Relaxed point defects in Ti7TaC8 (Fm-3m)

Each is one defect in a periodic cell, named by the atoms that it adds and removes. Nearby atoms may have rearranged, and its site needn't be the most stable one. Unless it was free, the lattice is the bulk crystal's, which may come from another functional.

As in place of one C atom (AsC47Ta6Ti42), relaxed in r2SCAN:
96
Lattice="8.6931 4.3465 -4.3465 4.3465 -8.6931 -4.3465 -8.6931 4.3465 -4.3465" pbc="T T T"
C 2.173 -2.173 -10.865
Ti 6.52 -0.184 -10.865
Ti 2.159 -0.014 -10.865
C 4.331 -0.016 -10.875
C 2.131 2.174 -10.867
Ti 4.163 2.173 -10.866
Ti -2.173 -2.172 -8.877
C 0.016 -2.164 -8.709
Ti 2.187 -2.174 -8.707
C 4.345 -2.187 -8.69
Ti 6.519 -2.187 -8.679
C 8.694 -2.167 -8.691
C -2.164 0.017 -8.71
Ti 0.004 0.005 -8.698
C 2.163 -0.001 -8.692
Ta 4.342 -0.005 -8.688
C 6.529 -0.017 -8.676
Ti 8.697 -0.005 -8.688
C 0.001 2.167 -8.696
Ti 2.159 2.171 -8.679
C 4.331 2.182 -8.677
Ta -0.001 4.346 -8.692
C 2.18 4.347 -8.691
Ti 4.342 4.349 -8.688
C -0.003 6.527 -8.693
Ti 6.52 2.172 -8.509
C 0.016 -4.363 -6.511
Ti 2.187 -4.36 -6.522
C 4.345 -4.344 -6.534
Ti 6.519 -4.332 -6.534
C 8.694 -4.344 -6.513
As -2.174 -2.173 -6.52
Ti 0.182 -2.173 -6.52
C 2.215 -2.174 -6.519
Ti 4.358 -2.173 -6.52
C 6.519 -2.173 -6.52
Ti 8.68 -2.173 -6.52
C -4.363 0.016 -6.511
C 0.016 0.016 -6.529
Ti 2.187 0.014 -6.519
C 4.345 -0.003 -6.506
Ti 6.519 -0.015 -6.506
C 8.694 -0.002 -6.526
Ti -2.173 0.184 -6.521
Ti -4.359 2.188 -6.521
C -2.172 2.217 -6.52
Ti 0.014 2.188 -6.519
C 2.173 2.172 -6.52
Ti 4.333 2.172 -6.505
C 6.519 2.173 -6.476
C -4.343 4.346 -6.533
C 0 4.346 -6.51
Ti 2.174 4.333 -6.519
C 4.344 4.346 -6.527
Ti -2.173 4.359 -6.521
Ti -0.014 6.505 -6.519
C 2.173 6.476 -6.52
Ti 2.159 -6.519 -4.36
C 4.33 -6.528 -4.362
Ta 4.343 -4.342 -4.352
Ti 6.519 -2.159 -4.361
Ti -6.518 2.159 -4.359
Ti 2.173 2.175 -4.359
C -6.529 4.331 -4.362
Ta -4.342 4.343 -4.351
C 2.163 -4.346 -4.347
C 0.016 -2.182 -4.33
Ti 2.187 -2.171 -4.333
C 4.345 -2.16 -4.349
C -2.182 0.016 -4.331
Ta 0.004 0.005 -4.343
C 2.187 0.002 -4.345
Ti 4.347 0.001 -4.347
C 6.51 0.002 -4.345
C -4.346 2.163 -4.347
Ti -2.172 2.187 -4.335
C 0.004 2.187 -4.346
C 4.347 2.163 -4.346
Ti 6.521 2.173 -4.333
C -2.16 4.345 -4.349
Ti 0.001 4.347 -4.348
C 2.163 4.345 -4.348
Ta 4.346 4.346 -4.346
C 6.526 4.345 -4.347
Ti 8.689 4.342 -4.349
Ti 2.159 -4.333 -2.174
Ti 0.014 -2.171 -2.158
C 2.174 -2.173 -2.174
Ti -2.171 0.012 -2.159
C 0.001 0.001 -2.163
Ti 2.174 -0.011 -2.187
Ti -4.333 2.158 -2.175
C -2.173 2.174 -2.173
Ti -0.013 2.175 -2.188
C 2.174 2.174 -2.217
Ti 4.361 2.172 -2.188
